Relaxed structures from a DFT study of CH3CHCH2 adsorbed on Rh(111)

They can include metastable forms and reference structures, such as a clean host or a free molecule. Learned potentials proposed many of the starting structures, and made any amorphous part.

A slab (C3H6Rh64), relaxed in rev-vdW-DF2 with the first 32 atoms held:
73
Lattice="10.7803 0 0 -5.3901 9.336 0 0 0 22.5" pbc="T T F"
Rh 0 1.556 6
Rh 2.695 1.556 6
Rh 5.39 1.556 6
Rh 8.085 1.556 6
Rh -1.347 3.89 6
Rh 1.347 3.89 6
Rh 4.043 3.89 6
Rh 6.738 3.89 6
Rh -2.695 6.224 6
Rh 0 6.224 6
Rh 2.695 6.224 6
Rh 5.39 6.224 6
Rh -4.043 8.558 6
Rh -1.348 8.558 6
Rh 1.348 8.558 6
Rh 4.043 8.558 6
Rh 1.347 0.778 8.2
Rh 4.043 0.778 8.2
Rh 6.738 0.778 8.2
Rh 9.433 0.778 8.2
Rh 0 3.112 8.2
Rh 2.695 3.112 8.2
Rh 5.39 3.112 8.2
Rh 8.085 3.112 8.2
Rh -1.347 5.446 8.2
Rh 1.347 5.446 8.2
Rh 4.043 5.446 8.2
Rh 6.738 5.446 8.2
Rh -2.695 7.78 8.2
Rh 0 7.78 8.2
Rh 2.695 7.78 8.2
Rh 5.39 7.78 8.2
Rh -0.004 0.031 10.404
Rh 2.686 0.003 10.361
Rh 5.385 0.003 10.363
Rh 8.084 0.002 10.361
Rh 1.337 2.333 10.367
Rh 4.032 2.337 10.364
Rh 6.736 2.337 10.361
Rh 9.429 2.334 10.369
Rh -2.683 4.659 10.383
Rh -0.005 4.665 10.365
Rh 2.677 4.66 10.382
Rh 5.387 4.672 10.362
Rh -1.352 7.003 10.361
Rh 1.341 7.003 10.364
Rh 4.04 7.01 10.364
Rh 6.731 7.009 10.366
Rh 2.715 1.549 12.521
Rh 8.047 1.544 12.518
Rh 5.383 1.561 12.529
Rh 1.369 3.915 12.548
Rh 4.046 3.896 12.53
Rh 6.717 3.894 12.531
Rh -2.703 6.231 12.531
Rh 2.692 6.23 12.531
Rh 5.383 6.227 12.531
Rh -0.009 6.256 12.526
Rh -4.043 8.546 12.531
Rh -1.354 8.56 12.527
Rh 1.339 8.561 12.528
Rh 4.025 8.55 12.53
Rh -1.386 3.912 12.562
Rh 0 1.542 12.671
C -0.058 3.006 14.383
H -0.999 3.576 14.599
H 0.838 3.608 14.657
C -0.042 1.62 14.784
H 9.77 1.203 15.09
H 2.095 1.472 15.144
H -4.195 9.287 15.399
C 1.144 1.046 15.51
H 1.067 1.27 16.591

A slab (C3H6Rh64), relaxed in rev-vdW-DF2 with the first 32 atoms held:
73
Lattice="10.7803 0 0 -5.3901 9.336 0 0 0 22.5" pbc="T T F"
Rh 0 1.556 6
Rh 2.695 1.556 6
Rh 5.39 1.556 6
Rh 8.085 1.556 6
Rh -1.347 3.89 6
Rh 1.347 3.89 6
Rh 4.043 3.89 6
Rh 6.738 3.89 6
Rh -2.695 6.224 6
Rh 0 6.224 6
Rh 2.695 6.224 6
Rh 5.39 6.224 6
Rh -4.043 8.558 6
Rh -1.348 8.558 6
Rh 1.348 8.558 6
Rh 4.043 8.558 6
Rh 1.347 0.778 8.2
Rh 4.043 0.778 8.2
Rh 6.738 0.778 8.2
Rh 9.433 0.778 8.2
Rh 0 3.112 8.2
Rh 2.695 3.112 8.2
Rh 5.39 3.112 8.2
Rh 8.085 3.112 8.2
Rh -1.347 5.446 8.2
Rh 1.347 5.446 8.2
Rh 4.043 5.446 8.2
Rh 6.738 5.446 8.2
Rh -2.695 7.78 8.2
Rh 0 7.78 8.2
Rh 2.695 7.78 8.2
Rh 5.39 7.78 8.2
Rh 2.69 0.002 10.361
Rh 8.079 0.001 10.36
Rh 10.772 0 10.363
Rh 1.344 2.342 10.364
Rh 6.729 2.339 10.363
Rh 9.427 2.337 10.363
Rh 4.035 2.353 10.382
Rh -0.004 4.673 10.361
Rh 2.688 4.678 10.37
Rh 5.379 4.674 10.363
Rh 8.076 4.672 10.363
Rh -1.347 7.004 10.366
Rh 1.367 6.991 10.403
Rh 4.032 7.005 10.368
Rh 6.716 6.998 10.383
Rh -0.002 9.334 10.366
Rh -0.009 1.56 12.531
Rh 2.683 1.55 12.529
Rh 5.382 1.558 12.53
Rh 8.076 1.562 12.528
Rh -1.36 3.894 12.527
Rh 1.315 3.879 12.519
Rh 4.039 3.858 12.549
Rh 6.751 3.882 12.526
Rh -2.702 6.229 12.53
Rh -0.028 6.23 12.531
Rh -4.046 8.571 12.529
Rh -1.357 8.563 12.532
Rh 1.331 8.58 12.534
Rh 4.031 8.593 12.516
Rh 5.41 6.243 12.552
Rh 2.669 6.233 12.684
C 3.916 5.553 14.406
H 4.879 6.077 14.618
H 3.985 4.473 14.668
C 2.708 6.234 14.799
H 1.497 4.461 15.143
H 2.83 7.279 15.109
H 0.632 6.005 15.374
C 1.602 5.499 15.506
H 1.811 5.458 16.592

A slab (C3H6Rh64), relaxed in rev-vdW-DF2 with the first 32 atoms held:
73
Lattice="10.7803 0 0 -5.3901 9.336 0 0 0 22.5" pbc="T T F"
Rh 0 1.556 6
Rh 2.695 1.556 6
Rh 5.39 1.556 6
Rh 8.085 1.556 6
Rh -1.347 3.89 6
Rh 1.347 3.89 6
Rh 4.043 3.89 6
Rh 6.738 3.89 6
Rh -2.695 6.224 6
Rh 0 6.224 6
Rh 2.695 6.224 6
Rh 5.39 6.224 6
Rh -4.043 8.558 6
Rh -1.348 8.558 6
Rh 1.348 8.558 6
Rh 4.043 8.558 6
Rh 1.347 0.778 8.2
Rh 4.043 0.778 8.2
Rh 6.738 0.778 8.2
Rh 9.433 0.778 8.2
Rh 0 3.112 8.2
Rh 2.695 3.112 8.2
Rh 5.39 3.112 8.2
Rh 8.085 3.112 8.2
Rh -1.347 5.446 8.2
Rh 1.347 5.446 8.2
Rh 4.043 5.446 8.2
Rh 6.738 5.446 8.2
Rh -2.695 7.78 8.2
Rh 0 7.78 8.2
Rh 2.695 7.78 8.2
Rh 5.39 7.78 8.2
Rh -0.002 0.021 10.385
Rh 2.687 0.007 10.362
Rh 5.385 0.003 10.363
Rh 8.081 0.006 10.364
Rh -1.348 2.34 10.365
Rh 1.345 2.342 10.366
Rh 4.036 2.341 10.361
Rh 6.734 2.338 10.362
Rh -2.683 4.663 10.381
Rh -0.001 4.669 10.37
Rh 2.666 4.656 10.404
Rh 5.38 4.671 10.366
Rh -1.35 7.002 10.363
Rh 1.345 7.002 10.362
Rh 4.034 7.002 10.364
Rh 6.732 7.005 10.362
Rh 2.715 1.545 12.518
Rh 8.053 1.548 12.526
Rh 5.383 1.561 12.529
Rh 4.052 3.893 12.534
Rh 6.726 3.894 12.53
Rh -2.711 6.239 12.531
Rh 2.697 6.242 12.528
Rh 5.384 6.229 12.531
Rh -0.013 6.261 12.52
Rh -4.045 8.553 12.531
Rh -1.357 8.564 12.529
Rh 1.342 8.567 12.526
Rh 4.036 8.559 12.531
Rh -0.008 1.529 12.551
Rh -1.392 3.912 12.559
Rh 1.354 3.908 12.67
C 0.087 3.165 14.38
H 0.055 2.07 14.603
H -0.885 3.648 14.646
C 1.279 3.87 14.785
H 2.116 3.239 15.108
H 0.349 5.807 15.113
H 2.112 5.777 15.391
C 1.184 5.193 15.496
H 1.014 5.027 16.576

A slab (C3H6Rh64), relaxed in rev-vdW-DF2 with the first 32 atoms held:
73
Lattice="10.7803 0 0 -5.3901 9.336 0 0 0 22.5" pbc="T T F"
Rh 0 1.556 6
Rh 2.695 1.556 6
Rh 5.39 1.556 6
Rh 8.085 1.556 6
Rh -1.347 3.89 6
Rh 1.347 3.89 6
Rh 4.043 3.89 6
Rh 6.738 3.89 6
Rh -2.695 6.224 6
Rh 0 6.224 6
Rh 2.695 6.224 6
Rh 5.39 6.224 6
Rh -4.043 8.558 6
Rh -1.348 8.558 6
Rh 1.348 8.558 6
Rh 4.043 8.558 6
Rh 1.347 0.778 8.2
Rh 4.043 0.778 8.2
Rh 6.738 0.778 8.2
Rh 9.433 0.778 8.2
Rh 0 3.112 8.2
Rh 2.695 3.112 8.2
Rh 5.39 3.112 8.2
Rh 8.085 3.112 8.2
Rh -1.347 5.446 8.2
Rh 1.347 5.446 8.2
Rh 4.043 5.446 8.2
Rh 6.738 5.446 8.2
Rh -2.695 7.78 8.2
Rh 0 7.78 8.2
Rh 2.695 7.78 8.2
Rh 5.39 7.78 8.2
Rh 2.693 0.005 10.361
Rh 5.386 0.012 10.375
Rh 8.077 0.007 10.359
Rh 10.774 0.006 10.362
Rh 1.348 2.338 10.361
Rh 4.051 2.328 10.39
Rh 6.713 2.326 10.393
Rh 9.419 2.339 10.363
Rh -0.005 4.673 10.361
Rh 2.694 4.667 10.365
Rh 5.385 4.666 10.363
Rh 8.074 4.667 10.367
Rh -1.35 7.015 10.368
Rh 1.341 7.014 10.368
Rh 4.037 7.006 10.362
Rh 6.732 7.006 10.363
Rh -0.01 1.563 12.529
Rh 2.661 1.564 12.521
Rh 8.101 1.56 12.523
Rh -1.35 3.899 12.526
Rh 1.334 3.899 12.53
Rh 4.022 3.912 12.526
Rh 6.737 3.912 12.527
Rh -2.701 6.235 12.53
Rh -0.007 6.224 12.53
Rh 2.687 6.232 12.529
Rh 5.382 6.237 12.528
Rh -4.056 8.563 12.529
Rh -1.365 8.558 12.521
Rh 1.354 8.553 12.525
Rh 4.04 8.563 12.529
Rh 5.383 1.565 12.773
C 5.319 0.673 14.756
H 4.401 0.091 14.904
C 5.285 2.084 14.88
H 6.239 0.138 15.021
H 4.302 2.543 15.046
H 6.522 3.874 15
H 7.402 2.341 15.287
C 6.444 2.86 15.442
H 6.3 3.007 16.529

A slab (C3H6Rh64), relaxed in rev-vdW-DF2 with the first 32 atoms held:
73
Lattice="10.7803 0 0 -5.3901 9.336 0 0 0 22.5" pbc="T T F"
Rh 0 1.556 6
Rh 2.695 1.556 6
Rh 5.39 1.556 6
Rh 8.085 1.556 6
Rh -1.347 3.89 6
Rh 1.347 3.89 6
Rh 4.043 3.89 6
Rh 6.738 3.89 6
Rh -2.695 6.224 6
Rh 0 6.224 6
Rh 2.695 6.224 6
Rh 5.39 6.224 6
Rh -4.043 8.558 6
Rh -1.348 8.558 6
Rh 1.348 8.558 6
Rh 4.043 8.558 6
Rh 1.347 0.778 8.2
Rh 4.043 0.778 8.2
Rh 6.738 0.778 8.2
Rh 9.433 0.778 8.2
Rh 0 3.112 8.2
Rh 2.695 3.112 8.2
Rh 5.39 3.112 8.2
Rh 8.085 3.112 8.2
Rh -1.347 5.446 8.2
Rh 1.347 5.446 8.2
Rh 4.043 5.446 8.2
Rh 6.738 5.446 8.2
Rh -2.695 7.78 8.2
Rh 0 7.78 8.2
Rh 2.695 7.78 8.2
Rh 5.39 7.78 8.2
Rh -0.005 0.007 10.365
Rh 2.689 0.009 10.361
Rh 5.386 0.004 10.367
Rh 8.08 0.002 10.363
Rh -1.349 2.338 10.363
Rh 1.343 2.349 10.375
Rh 4.035 2.346 10.375
Rh 6.731 2.339 10.364
Rh -2.696 4.67 10.367
Rh 0.007 4.663 10.373
Rh 2.688 4.672 10.369
Rh 5.378 4.669 10.37
Rh -1.345 6.999 10.363
Rh 1.348 6.998 10.374
Rh 4.032 7 10.372
Rh 6.73 7.004 10.359
Rh 2.689 1.535 12.52
Rh -0.018 1.554 12.528
Rh 5.384 1.561 12.531
Rh 8.073 1.559 12.53
Rh -1.37 3.888 12.526
Rh 6.736 3.895 12.529
Rh -2.705 6.234 12.527
Rh -0.031 6.245 12.525
Rh 5.414 6.245 12.516
Rh -4.048 8.563 12.528
Rh -1.356 8.565 12.528
Rh 1.345 8.565 12.53
Rh 4.038 8.569 12.531
Rh 1.311 3.884 12.632
Rh 4.038 3.897 12.597
Rh 2.69 6.231 12.593
C 2.9 4.79 14.383
H 3.855 4.258 14.647
C 1.662 4.097 14.711
H 2.99 5.849 14.728
H 1.802 3.058 15.044
H 0.416 5.849 15.061
H -0.372 4.293 15.443
C 0.585 4.834 15.468
H 0.883 4.95 16.528
